Relaxed structures from a DFT study of the coincidence interface of tetragonal MoSi2(110) with Ta-terminated WC-type TaN(0001)

They can include metastable forms and reference structures, such as a clean host or a free molecule. Learned potentials proposed many of the starting structures, and made any amorphous part.

A slab (Mo19N27Si38Ta36), relaxed in r2SCAN with the first 18 atoms held:
120
Lattice="9.0347 0 0 4.4959 7.8367 0 0 0 30.8617" pbc="T T F"
N 0 0 23.419
N 3.012 0 23.419
N 6.023 0 23.419
N 1.499 2.612 23.419
N 4.51 2.612 23.419
N 7.522 2.612 23.419
N 2.997 5.224 23.419
N 6.009 5.224 23.419
N 9.02 5.224 23.419
Ta 3.007 1.741 24.862
Ta 6.018 1.741 24.862
Ta 9.03 1.741 24.862
Ta 4.505 4.354 24.862
Ta 7.517 4.354 24.862
Ta 10.529 4.354 24.862
Ta 6.004 6.966 24.862
Ta 9.016 6.966 24.862
Ta 12.027 6.966 24.862
Si 4.139 1.104 5.166
Si 8.655 1.104 5.157
Mo 1.908 2.431 5.234
Mo 6.425 2.43 5.234
Si 4.193 3.753 5.168
Si 8.712 3.753 5.178
Si 6.384 5.024 5.167
Si 10.9 5.023 5.174
Mo 4.154 6.347 5.233
Mo 8.671 6.347 5.238
Si 6.438 7.671 5.175
Si 10.956 7.671 5.16
Mo 3.043 0.471 7.414
Mo 7.557 0.474 7.409
Si 5.31 1.787 7.399
Si 9.833 1.786 7.392
Si 3.022 3.079 7.408
Si 7.535 3.074 7.401
Mo 5.291 4.384 7.422
Mo 9.81 4.391 7.434
Si 7.559 5.703 7.4
Si 12.07 5.699 7.397
Si 5.264 6.99 7.412
Si 9.787 6.991 7.407
Si 8.684 1.136 9.646
Mo 4.167 6.363 9.611
Si 4.164 1.117 9.669
Mo 1.914 2.418 9.662
Mo 6.413 2.435 9.657
Si 8.686 3.739 9.686
Si 4.143 3.771 9.729
Si 6.413 5.033 9.689
Mo 8.668 6.354 9.67
Si 6.405 7.639 9.677
Si 10.957 7.639 9.692
Si 10.952 5.046 9.768
Mo 3.029 0.397 11.862
Mo 7.551 0.617 11.863
Si 5.222 1.784 11.89
Si 9.808 1.784 11.872
Si 7.537 3.151 11.943
Mo 5.329 4.339 11.926
Mo 9.754 4.363 11.919
Si 5.212 6.904 11.864
Si 9.926 6.896 11.86
Si 3.046 3.066 11.95
Si 7.551 5.651 11.955
Si 12.012 6.775 13.542
Mo 0.676 0.372 14.027
Mo 5.349 0.377 14.019
Si 10.222 2.828 14.111
Si 4.982 2.913 14.117
Mo 3.017 4.427 14.094
Si 5.298 5.588 14.133
Si 9.699 5.574 14.122
Si 7.512 7.561 14.242
Si 7.527 1.506 14.253
Ta 3.013 1.721 16.158
Ta 7.509 4.347 16.228
Ta 12.025 6.993 16.16
Ta 5.993 1.775 16.326
Ta 9.056 1.778 16.323
Ta 6.02 6.941 16.316
Ta 8.999 6.938 16.314
Ta 10.517 4.35 16.352
Ta 4.505 4.355 16.359
N 3.01 0.008 17.729
N 6.025 0.002 17.715
N 9.033 0.004 17.716
N 1.504 2.611 17.741
N 4.505 2.609 17.742
N 7.521 2.627 17.73
N 6.015 5.22 17.749
N 9.013 5.219 17.744
N 12.03 5.23 17.737
Ta 3.007 1.741 19.123
Ta 7.516 4.356 19.131
Ta 12.027 6.969 19.126
Ta 6.019 1.741 19.156
Ta 9.029 1.741 19.154
Ta 4.504 4.358 19.168
Ta 10.529 4.358 19.165
Ta 6.002 6.967 19.157
Ta 9.016 6.967 19.156
N 3.011 0.008 20.574
N 9.031 0 20.574
N 1.505 2.608 20.577
N 4.503 2.607 20.578
N 7.522 2.616 20.577
N 6.013 5.224 20.581
N 9.016 5.224 20.58
N 12.031 5.231 20.581
N 10.522 7.836 20.574
Ta 3.006 1.741 22.015
Ta 6.018 1.741 22.018
Ta 9.03 1.741 22.018
Ta 4.505 4.354 22.021
Ta 7.517 4.354 22.018
Ta 10.528 4.354 22.021
Ta 6.004 6.967 22.019
Ta 9.015 6.967 22.018
Ta 12.027 6.967 22.014

A slab (Mo15N27Si30Ta36), relaxed in r2SCAN with the first 18 atoms held:
108
Lattice="9.0347 0 0 4.4959 7.8367 0 0 0 30.8617" pbc="T T F"
N 1.501 2.609 23.419
N 4.512 2.609 23.419
N 7.524 2.609 23.419
N 2.999 5.221 23.419
N 6.011 5.221 23.419
N 9.022 5.221 23.419
N 4.498 7.833 23.419
N 7.509 7.833 23.419
N 10.521 7.833 23.419
Ta 3.009 1.738 24.862
Ta 6.02 1.738 24.862
Ta 9.032 1.738 24.862
Ta 4.507 4.35 24.862
Ta 7.519 4.35 24.862
Ta 10.531 4.35 24.862
Ta 6.006 6.963 24.862
Ta 9.018 6.963 24.862
Ta 12.029 6.963 24.862
Si 4.92 1.101 7.375
Si 9.434 1.097 7.353
Si 2.599 2.375 7.353
Si 7.113 2.371 7.378
Mo 4.877 3.703 7.43
Mo 9.396 3.693 7.425
Si 7.163 5.018 7.353
Si 11.683 5.018 7.404
Si 4.845 6.29 7.4
Si 9.366 6.29 7.353
Mo 7.131 7.614 7.421
Mo 11.652 7.605 7.43
Si 3.759 0.428 9.609
Si 8.266 0.419 9.603
Mo 1.499 1.736 9.589
Mo 6.016 1.736 9.605
Si 8.273 3.043 9.615
Si 3.765 3.051 9.607
Si 5.994 4.342 9.603
Si 10.502 4.334 9.603
Mo 8.265 5.653 9.589
Si 6.024 6.973 9.6
Si 10.533 6.966 9.607
Mo 3.745 5.653 9.662
Mo 9.335 3.658 11.812
Mo 7.185 7.646 11.794
Si 4.929 1.106 11.877
Si 9.415 1.072 11.868
Si 2.62 2.405 11.879
Si 7.101 2.364 11.889
Mo 4.882 3.691 11.866
Si 7.132 5.014 11.868
Si 11.611 4.976 11.931
Si 4.917 6.332 11.927
Si 9.403 6.293 11.879
Mo 11.644 7.616 11.866
Mo 1.5 1.761 14.042
Mo 8.287 5.643 14.042
Si 8.538 0.243 14.109
Si 3.575 3.186 14.135
Si 5.976 4.666 14.109
Mo 3.736 5.648 14.061
Si 10.555 6.733 14.135
Si 3.17 0.087 14.274
Si 8.761 3.325 14.286
Ta 10.529 4.349 16.131
Ta 6.007 6.963 16.171
Ta 3.046 1.732 16.319
Ta 6.024 1.74 16.259
Ta 9.013 1.718 16.326
Ta 7.492 4.344 16.326
Ta 9.031 6.998 16.319
Ta 4.51 4.343 16.352
Ta 12.024 6.969 16.352
N 7.504 2.597 17.743
N 10.532 2.617 17.708
N 2.996 5.219 17.724
N 6.012 5.226 17.74
N 9.028 5.215 17.708
N 4.503 7.832 17.74
N 7.501 7.828 17.728
N 6.026 0.013 17.756
N 4.527 2.601 17.756
Ta 6.019 1.737 19.143
Ta 10.528 4.349 19.115
Ta 6.006 6.962 19.121
Ta 3.007 1.74 19.156
Ta 9.032 1.738 19.155
Ta 4.505 4.349 19.164
Ta 7.519 4.35 19.155
Ta 9.018 6.961 19.156
Ta 12.027 6.962 19.164
N 1.499 2.613 20.573
N 4.513 2.606 20.584
N 7.522 2.608 20.581
N 2.993 5.217 20.577
N 6.011 5.229 20.577
N 9.026 5.218 20.573
N 4.505 7.83 20.577
N 7.502 7.829 20.574
N 10.519 7.836 20.584
Ta 3.007 1.738 22.018
Ta 6.02 1.738 22.021
Ta 9.032 1.738 22.018
Ta 4.507 4.351 22.021
Ta 7.519 4.351 22.018
Ta 10.53 4.35 22.012
Ta 6.006 6.963 22.015
Ta 9.017 6.962 22.018
Ta 12.029 6.962 22.021

A slab (Mo17N27Si34Ta36), relaxed in r2SCAN with the first 18 atoms held:
114
Lattice="9.0347 0 0 4.4959 7.8367 0 0 0 30.8617" pbc="T T F"
N 0 0 23.419
N 3.012 0 23.419
N 6.023 0 23.419
N 1.499 2.612 23.419
N 4.51 2.612 23.419
N 7.522 2.612 23.419
N 2.997 5.224 23.419
N 6.009 5.224 23.419
N 9.02 5.224 23.419
Ta 3.007 1.741 24.862
Ta 6.018 1.741 24.862
Ta 9.03 1.741 24.862
Ta 4.505 4.354 24.862
Ta 7.517 4.354 24.862
Ta 10.529 4.354 24.862
Ta 6.004 6.966 24.862
Ta 9.016 6.966 24.862
Ta 12.027 6.966 24.862
Si 1.869 0.941 6.414
Si 4.064 2.213 6.403
Si 6.391 0.951 6.451
Si 8.582 2.22 6.469
Mo 6.359 3.566 6.542
Si 4.115 4.873 6.489
Si 8.651 4.868 6.482
Si 6.309 6.147 6.459
Si 10.843 6.138 6.489
Mo 8.611 7.444 6.54
Mo 10.872 3.546 6.551
Mo 13.107 7.458 6.567
Si 5.24 2.915 8.639
Si 5.241 0.247 8.697
Si 0.686 0.282 8.71
Mo 2.971 1.574 8.676
Mo 7.478 1.588 8.723
Si 9.769 2.897 8.694
Si 2.945 4.176 8.721
Si 7.453 4.208 8.715
Si 7.497 6.794 8.681
Si 12.005 6.842 8.748
Mo 5.213 5.522 8.758
Mo 9.759 5.492 8.776
Si 4.236 1.964 10.738
Si 1.964 0.825 10.84
Si 8.47 2.369 10.852
Mo 6.306 3.548 10.93
Si 4.025 5.12 10.911
Mo 8.625 7.39 10.911
Mo 10.869 3.525 10.986
Si 8.646 4.866 11.014
Si 6.356 6.166 11.088
Mo 13.19 7.572 11.06
Si 6.376 0.869 11.208
Si 10.853 6.16 11.159
Si 4.034 3.388 12.411
Si 9.804 1.763 12.649
Si 7.375 4.244 13.027
Mo 5.235 5.393 13.318
Mo 9.617 5.541 13.325
Mo 4.346 0.868 13.438
Mo 7.389 1.743 13.37
Si 7.448 6.516 13.846
Mo 2.346 3.117 14.097
Si 13.313 7.628 14.062
Si 2.062 0.718 14.334
Si 5.374 3.067 14.319
Si 9.04 3.361 14.341
Si 11.968 5.487 14.284
Si 10.777 7.565 14.255
Ta 9.116 1.657 16.239
Ta 7.423 4.38 16.205
Ta 5.958 6.928 16.245
Ta 9.027 7.022 16.212
Ta 6.052 1.634 16.282
Ta 3.151 1.775 16.34
Ta 4.457 4.409 16.295
Ta 10.537 4.433 16.312
Ta 12.043 6.972 16.417
N 1.513 2.622 17.716
N 7.536 2.61 17.673
N 6.007 5.217 17.726
N 8.968 5.223 17.693
N 7.51 7.825 17.706
N 0.022 0.004 17.771
N 4.542 2.631 17.752
N 12.008 5.223 17.79
N 10.509 7.823 17.779
Ta 6.027 1.741 19.148
Ta 9.04 1.747 19.13
Ta 7.515 4.347 19.111
Ta 6.01 6.966 19.143
Ta 9.004 6.961 19.133
Ta 3.011 1.741 19.157
Ta 10.516 4.349 19.156
Ta 4.509 4.354 19.158
Ta 12.027 6.965 19.194
N 0.01 0.005 20.584
N 6.016 0.001 20.585
N 4.516 2.614 20.58
N 7.527 2.616 20.564
N 10.531 2.611 20.574
N 2.997 5.217 20.592
N 6.014 5.223 20.57
N 9.01 5.222 20.566
N 7.508 7.832 20.572
Ta 3.008 1.741 22.018
Ta 6.019 1.742 22.018
Ta 9.031 1.742 22.015
Ta 4.506 4.353 22.022
Ta 7.517 4.353 22.01
Ta 10.527 4.353 22.02
Ta 6.005 6.965 22.017
Ta 9.014 6.965 22.015
Ta 12.027 6.966 22.029

A slab (Mo21N27Si42Ta36), relaxed in r2SCAN with the first 18 atoms held:
126
Lattice="9.0347 0 0 4.4959 7.8367 0 0 0 30.8617" pbc="T T F"
N 0 0 23.419
N 3.012 0 23.419
N 6.023 0 23.419
N 1.499 2.612 23.419
N 4.51 2.612 23.419
N 7.522 2.612 23.419
N 2.997 5.224 23.419
N 6.009 5.224 23.419
N 9.02 5.224 23.419
Ta 3.007 1.741 24.862
Ta 6.018 1.741 24.862
Ta 9.03 1.741 24.862
Ta 4.505 4.354 24.862
Ta 7.517 4.354 24.862
Ta 10.529 4.354 24.862
Ta 6.004 6.966 24.862
Ta 9.016 6.966 24.862
Ta 12.027 6.966 24.862
Si 4.11 1.087 4.018
Si 8.635 1.088 4.02
Si 4.165 3.736 4.015
Si 8.693 3.738 4.013
Si 6.359 5.005 4.015
Si 10.886 5.006 4.014
Si 6.416 7.655 4.019
Si 10.941 7.656 4.018
Mo 1.885 2.41 4.113
Mo 6.4 2.411 4.101
Mo 4.131 6.332 4.113
Mo 8.65 6.332 4.102
Si 5.285 1.766 6.242
Si 7.514 3.054 6.243
Si 7.537 5.689 6.245
Si 9.766 6.978 6.241
Mo 3.013 0.451 6.302
Mo 7.542 0.457 6.301
Si 9.808 1.765 6.262
Si 2.993 3.052 6.267
Mo 5.263 4.369 6.289
Mo 9.789 4.374 6.288
Si 12.059 5.691 6.267
Si 5.244 6.978 6.262
Si 4.126 1.099 8.526
Mo 6.397 2.411 8.52
Si 4.142 3.721 8.542
Si 8.698 3.732 8.491
Si 6.355 5.013 8.494
Si 10.911 5.024 8.541
Mo 8.655 6.334 8.52
Si 10.927 7.646 8.527
Si 8.682 1.102 8.579
Mo 1.888 2.414 8.572
Mo 4.13 6.331 8.57
Si 6.369 7.643 8.581
Si 7.63 3.084 10.619
Si 7.426 5.666 10.619
Si 5.249 1.754 10.743
Si 9.808 6.991 10.749
Mo 3.049 0.436 10.755
Mo 7.51 0.473 10.757
Si 3.017 3.096 10.809
Mo 5.304 4.315 10.764
Mo 9.75 4.432 10.764
Si 12.039 5.649 10.813
Si 9.727 1.882 11.017
Si 5.326 6.867 11.011
Si 6.513 2.848 12.618
Si 8.547 5.914 12.623
Si 3.154 1.724 12.802
Si 11.911 7.022 12.808
Mo 0.756 0.458 13.124
Mo 3.01 4.357 13.118
Mo 5.282 0.447 13.309
Mo 8.84 3.621 13.592
Mo 6.232 5.125 13.687
Si 7.59 1.348 14.179
Si 4.802 2.866 14.23
Si 10.274 5.856 14.228
Si 7.453 7.426 14.179
Si 1.706 2.491 14.383
Si 4.289 6.245 14.411
Ta 7.508 4.329 16.182
Ta 3.065 1.696 16.333
Ta 6.005 1.679 16.322
Ta 9.062 1.772 16.264
Ta 4.508 4.348 16.272
Ta 10.52 4.302 16.264
Ta 6.013 6.962 16.271
Ta 9.046 6.995 16.312
Ta 11.994 6.992 16.366
N 1.516 2.598 17.747
N 7.524 2.597 17.706
N 6.017 5.216 17.689
N 9.027 5.218 17.698
N 12.027 5.237 17.735
N 13.521 7.827 17.738
N 5.986 0.014 17.789
N 4.522 2.627 17.753
N 7.498 7.809 17.753
Ta 9.03 1.737 19.143
Ta 7.52 4.346 19.115
Ta 10.527 4.348 19.143
Ta 4.504 4.353 19.141
Ta 6 6.959 19.141
Ta 3.004 1.738 19.16
Ta 6.014 1.744 19.161
Ta 9.006 6.958 19.158
Ta 12.024 6.962 19.163
N 4.51 2.614 20.583
N 7.522 2.613 20.57
N 10.531 2.61 20.577
N 2.995 5.221 20.578
N 6.01 5.22 20.565
N 9.017 5.218 20.569
N 4.495 7.835 20.578
N 7.504 7.831 20.583
N 10.516 7.834 20.587
Ta 3.006 1.74 22.021
Ta 6.018 1.741 22.022
Ta 9.029 1.741 22.017
Ta 4.505 4.353 22.017
Ta 7.517 4.352 22.01
Ta 10.527 4.352 22.017
Ta 6.003 6.963 22.017
Ta 9.014 6.963 22.021
Ta 12.026 6.965 22.022

A slab (Mo16N27Si32Ta36), relaxed in r2SCAN with the first 18 atoms held:
111
Lattice="9.0347 0 0 4.4959 7.8367 0 0 0 30.8617" pbc="T T F"
N 0 0 23.419
N 3.012 0 23.419
N 6.023 0 23.419
N 1.499 2.612 23.419
N 4.51 2.612 23.419
N 7.522 2.612 23.419
N 2.997 5.224 23.419
N 6.009 5.224 23.419
N 9.02 5.224 23.419
Ta 3.007 1.741 24.862
Ta 6.018 1.741 24.862
Ta 9.03 1.741 24.862
Ta 4.505 4.354 24.862
Ta 7.517 4.354 24.862
Ta 10.529 4.354 24.862
Ta 6.004 6.966 24.862
Ta 9.016 6.966 24.862
Ta 12.027 6.966 24.862
Si 1.903 1.393 7.131
Si 6.416 1.386 7.132
Si 4.085 2.656 7.129
Si 8.608 2.659 7.13
Si 4.146 5.309 7.133
Si 8.664 5.308 7.111
Si 6.339 6.576 7.131
Si 10.856 6.578 7.115
Mo 4.128 0.066 7.226
Mo 8.651 0.066 7.215
Mo 6.374 3.98 7.213
Mo 10.895 3.983 7.229
Si 7.485 4.622 9.349
Si 0.731 0.712 9.358
Si 5.234 0.712 9.376
Mo 2.996 2.022 9.426
Mo 7.512 2.019 9.415
Si 5.26 3.335 9.353
Si 9.784 3.335 9.375
Si 2.972 4.623 9.375
Mo 5.244 5.943 9.417
Mo 9.756 5.946 9.398
Si 7.511 7.264 9.371
Si 12.037 7.259 9.353
Mo 6.369 3.969 11.642
Si 8.647 5.301 11.586
Si 10.862 6.581 11.587
Mo 4.121 0.076 11.697
Mo 8.667 0.066 11.657
Si 1.876 1.385 11.699
Si 6.379 1.364 11.653
Si 4.119 2.684 11.681
Si 8.639 2.668 11.658
Mo 10.887 3.991 11.667
Si 4.12 5.284 11.657
Si 6.376 6.6 11.664
Si 7.52 4.672 13.666
Si 11.976 7.23 13.667
Mo 7.512 1.974 13.898
Mo 2.988 2.163 13.91
Mo 5.275 5.908 13.909
Mo 9.732 5.914 13.885
Si 0.758 0.645 14.001
Si 5.243 0.632 14.015
Si 5.35 3.316 13.983
Si 9.698 3.341 13.988
Si 2.961 4.729 13.996
Si 7.519 7.293 14.101
Ta 7.504 4.376 16.179
Ta 12.043 7.009 16.189
Ta 5.98 1.776 16.282
Ta 9.056 1.79 16.281
Ta 10.603 4.346 16.287
Ta 4.413 4.353 16.255
Ta 5.975 6.978 16.335
Ta 9.041 6.977 16.336
Ta 3.022 1.616 16.4
N 6.032 0.022 17.731
N 9.028 0.017 17.731
N 1.507 2.613 17.745
N 4.501 2.62 17.746
N 7.521 2.609 17.688
N 3.004 5.229 17.726
N 5.995 5.23 17.698
N 9.032 5.229 17.71
N 7.506 7.781 17.808
Ta 6.017 1.747 19.146
Ta 9.03 1.748 19.146
Ta 4.506 4.355 19.138
Ta 7.517 4.353 19.119
Ta 10.526 4.354 19.143
Ta 12.028 6.973 19.13
Ta 3.005 1.733 19.179
Ta 6.001 6.957 19.166
Ta 9.018 6.957 19.167
N 6.03 0 20.576
N 9.027 0 20.576
N 4.513 2.615 20.582
N 7.521 2.617 20.569
N 10.529 2.615 20.582
N 6.012 5.217 20.572
N 9.016 5.218 20.573
N 12.032 5.23 20.568
N 7.507 7.831 20.595
Ta 3.007 1.742 22.026
Ta 6.019 1.742 22.017
Ta 9.028 1.742 22.017
Ta 4.505 4.354 22.016
Ta 7.516 4.352 22.01
Ta 10.528 4.354 22.017
Ta 6.002 6.964 22.022
Ta 9.016 6.964 22.022
Ta 12.027 6.966 22.014

A slab (Mo20N27Si40Ta36), relaxed in r2SCAN with the first 18 atoms held:
123
Lattice="9.0347 0 0 4.4959 7.8367 0 0 0 30.8617" pbc="T T F"
N 0 0 23.419
N 3.012 0 23.419
N 6.023 0 23.419
N 1.499 2.612 23.419
N 4.51 2.612 23.419
N 7.522 2.612 23.419
N 2.997 5.224 23.419
N 6.009 5.224 23.419
N 9.02 5.224 23.419
Ta 3.007 1.741 24.862
Ta 6.018 1.741 24.862
Ta 9.03 1.741 24.862
Ta 4.505 4.354 24.862
Ta 7.517 4.354 24.862
Ta 10.529 4.354 24.862
Ta 6.004 6.966 24.862
Ta 9.016 6.966 24.862
Ta 12.027 6.966 24.862
Si 3.861 0.934 4.926
Si 8.376 0.934 4.924
Si 3.92 3.584 4.925
Si 8.435 3.584 4.928
Si 6.11 4.853 4.927
Si 10.623 4.852 4.927
Si 6.167 7.502 4.925
Si 10.682 7.502 4.926
Mo 1.632 2.259 5.022
Mo 6.149 2.259 5.027
Mo 3.877 6.177 5.024
Mo 8.395 6.178 5.028
Mo 2.764 0.303 7.22
Mo 7.283 0.298 7.217
Si 5.039 1.615 7.165
Si 9.554 1.616 7.156
Si 2.742 2.902 7.159
Si 7.258 2.903 7.17
Mo 5.015 4.222 7.217
Mo 9.53 4.214 7.22
Si 7.286 5.534 7.17
Si 11.802 5.534 7.162
Si 4.991 6.821 7.158
Si 9.504 6.82 7.167
Si 3.888 0.946 9.444
Si 8.408 0.955 9.434
Si 3.907 3.57 9.429
Si 10.636 4.866 9.433
Si 6.141 7.483 9.439
Si 10.655 7.487 9.446
Mo 1.631 2.262 9.478
Mo 6.148 2.261 9.473
Si 8.408 3.569 9.465
Si 6.134 4.868 9.465
Mo 3.878 6.179 9.47
Mo 8.396 6.173 9.48
Si 2.796 2.932 11.623
Si 11.751 5.512 11.621
Mo 2.774 0.272 11.687
Mo 7.292 0.322 11.674
Si 5.005 1.629 11.705
Si 9.509 1.642 11.698
Si 7.285 2.898 11.726
Mo 5.013 4.216 11.707
Mo 9.507 4.229 11.738
Si 7.239 5.527 11.741
Si 5.035 6.811 11.7
Si 9.549 6.797 11.711
Si 2.759 1.644 13.68
Si 11.753 6.8 13.679
Mo 0.545 0.324 13.883
Mo 5.064 0.289 13.893
Mo 7.158 4.155 13.916
Mo 2.762 4.261 13.875
Si 7.337 1.521 13.993
Si 4.923 2.894 14.005
Si 9.592 2.974 14.028
Si 4.968 5.573 14.003
Si 7.331 6.857 14.003
Si 9.502 5.482 14.104
Ta 2.98 1.712 16.196
Ta 12.003 6.963 16.185
Ta 5.971 1.821 16.254
Ta 8.982 1.751 16.28
Ta 4.544 4.293 16.292
Ta 10.527 4.316 16.334
Ta 5.973 6.921 16.277
Ta 8.985 6.987 16.325
Ta 7.624 4.396 16.403
N 0.002 0.003 17.688
N 6.011 0.009 17.694
N 4.507 2.606 17.73
N 7.509 2.615 17.747
N 10.518 2.593 17.733
N 2.998 5.214 17.709
N 6.01 5.217 17.747
N 7.488 7.833 17.728
N 9.066 5.253 17.806
Ta 3 1.737 19.132
Ta 6.016 1.741 19.139
Ta 9.024 1.74 19.146
Ta 4.503 4.355 19.145
Ta 5.998 6.963 19.145
Ta 12.027 6.967 19.119
Ta 7.521 4.359 19.18
Ta 10.536 4.357 19.166
Ta 9.021 6.972 19.163
N 3.007 0.006 20.575
N 6.029 0.001 20.571
N 1.501 2.606 20.576
N 4.505 2.609 20.569
N 7.52 2.608 20.582
N 6.004 5.227 20.583
N 9.024 5.228 20.594
N 12.034 5.231 20.574
N 13.525 7.834 20.568
Ta 3.006 1.741 22.015
Ta 6.017 1.741 22.016
Ta 9.029 1.74 22.017
Ta 4.504 4.353 22.017
Ta 7.516 4.354 22.026
Ta 10.53 4.353 22.022
Ta 6.002 6.967 22.017
Ta 9.016 6.968 22.021
Ta 12.027 6.967 22.01

A periodic cell (Mo24N27Si48Ta36), relaxed in r2SCAN with the first 30 atoms held:
135
Lattice="9.0347 0 0 4.4959 7.8367 0 -0.1181 0.2051 24.6637" pbc="T T T"
Si 8.736 5.34 1.03
Si 8.627 2.801 1.141
Si 10.841 6.692 1.132
Si 1.881 1.375 1.164
Si 4.232 2.672 1.154
Si 4.2 5.456 1.166
Mo 4.132 0.121 1.276
Mo 8.642 0.157 1.265
Mo 11.058 3.981 1.252
Mo 6.409 4.095 1.254
Si 6.396 1.415 1.485
Si 6.456 6.654 1.483
N 9.002 5.301 22.005
N 1.533 2.676 22.071
N 4.552 2.669 22.089
N 7.564 2.652 22.078
N 3.025 5.264 22.068
N 6.036 5.262 22.111
N 4.522 7.891 22.124
N 7.547 7.896 22.109
N 10.575 7.888 22.084
Ta 10.449 4.485 23.424
Ta 9.118 1.787 23.532
Ta 3.07 1.867 23.533
Ta 7.537 4.374 23.472
Ta 9.072 7.039 23.482
Ta 12.073 6.965 23.533
Ta 6.097 1.79 23.627
Ta 4.491 4.326 23.559
Ta 6.049 6.993 23.638
Si 9.832 3.403 3.45
Si 0.771 0.79 3.493
Mo 3.04 2.084 3.506
Mo 7.564 2.11 3.51
Si 5.294 3.41 3.494
Si 3.032 4.698 3.473
Si 7.552 4.707 3.485
Mo 5.273 6.013 3.523
Mo 9.812 6.002 3.48
Si 12.056 7.32 3.498
Si 5.267 0.77 3.561
Si 7.564 7.329 3.563
Mo 4.174 0.129 5.783
Mo 8.688 0.138 5.769
Si 1.923 1.455 5.762
Si 6.445 1.452 5.781
Si 4.147 2.741 5.763
Si 8.68 2.745 5.777
Mo 6.422 4.054 5.765
Mo 10.938 4.055 5.764
Si 4.164 5.363 5.783
Si 8.693 5.36 5.755
Si 6.395 6.656 5.784
Si 10.918 6.652 5.752
Si 0.78 0.786 8.027
Mo 3.04 2.092 8.04
Mo 7.557 2.09 8.035
Si 5.299 3.402 8.021
Si 9.829 3.403 8.042
Si 3.016 4.692 8.041
Si 7.531 4.695 8.02
Mo 5.287 6.013 8.039
Mo 9.8 6.016 8.021
Si 7.55 7.332 8.049
Si 12.077 7.328 8.023
Si 5.282 0.783 8.052
Si 8.696 5.374 10.24
Si 10.899 6.645 10.242
Mo 4.168 0.147 10.324
Mo 8.709 0.134 10.294
Si 6.427 1.437 10.306
Si 8.679 2.735 10.311
Si 4.159 2.751 10.331
Mo 6.414 4.041 10.281
Mo 10.93 4.06 10.298
Si 4.167 5.355 10.31
Si 6.416 6.668 10.319
Si 1.924 1.457 10.355
Si 7.559 4.748 12.32
Si 12.02 7.304 12.319
Mo 7.55 2.042 12.539
Mo 5.316 5.981 12.55
Mo 9.771 5.984 12.528
Mo 3.035 2.234 12.552
Si 5.396 3.388 12.637
Si 9.738 3.408 12.64
Si 0.801 0.712 12.664
Si 5.279 0.697 12.671
Si 2.998 4.801 12.65
Si 7.554 7.38 12.774
Ta 7.532 4.433 14.829
Ta 12.077 7.065 14.84
Ta 6.01 1.835 14.934
Ta 9.084 1.849 14.936
Ta 4.443 4.409 14.908
Ta 10.638 4.4 14.935
Ta 3.049 1.661 15.044
Ta 6.001 7.028 14.996
Ta 9.076 7.032 14.985
N 7.551 2.661 16.343
N 1.54 2.664 16.397
N 4.527 2.671 16.4
N 3.036 5.286 16.379
N 6.024 5.284 16.356
N 9.06 5.283 16.358
N 4.52 7.908 16.389
N 10.56 7.914 16.384
N 7.534 7.836 16.462
Ta 3.036 1.788 17.833
Ta 6.047 1.8 17.803
Ta 9.06 1.8 17.8
Ta 4.536 4.407 17.794
Ta 7.545 4.406 17.767
Ta 10.557 4.408 17.785
Ta 6.031 7.012 17.829
Ta 9.048 7.013 17.814
Ta 12.059 7.028 17.784
N 1.526 2.664 19.234
N 4.548 2.665 19.248
N 7.549 2.665 19.226
N 3.031 5.285 19.22
N 6.037 5.277 19.234
N 9.043 5.274 19.211
N 4.523 7.888 19.242
N 10.559 7.896 19.234
N 7.53 7.886 19.256
Ta 7.539 4.408 20.639
Ta 10.552 4.41 20.635
Ta 3.037 1.793 20.683
Ta 6.057 1.792 20.683
Ta 9.065 1.793 20.667
Ta 4.535 4.408 20.674
Ta 6.032 7.019 20.701
Ta 9.041 7.025 20.653
Ta 12.061 7.016 20.665
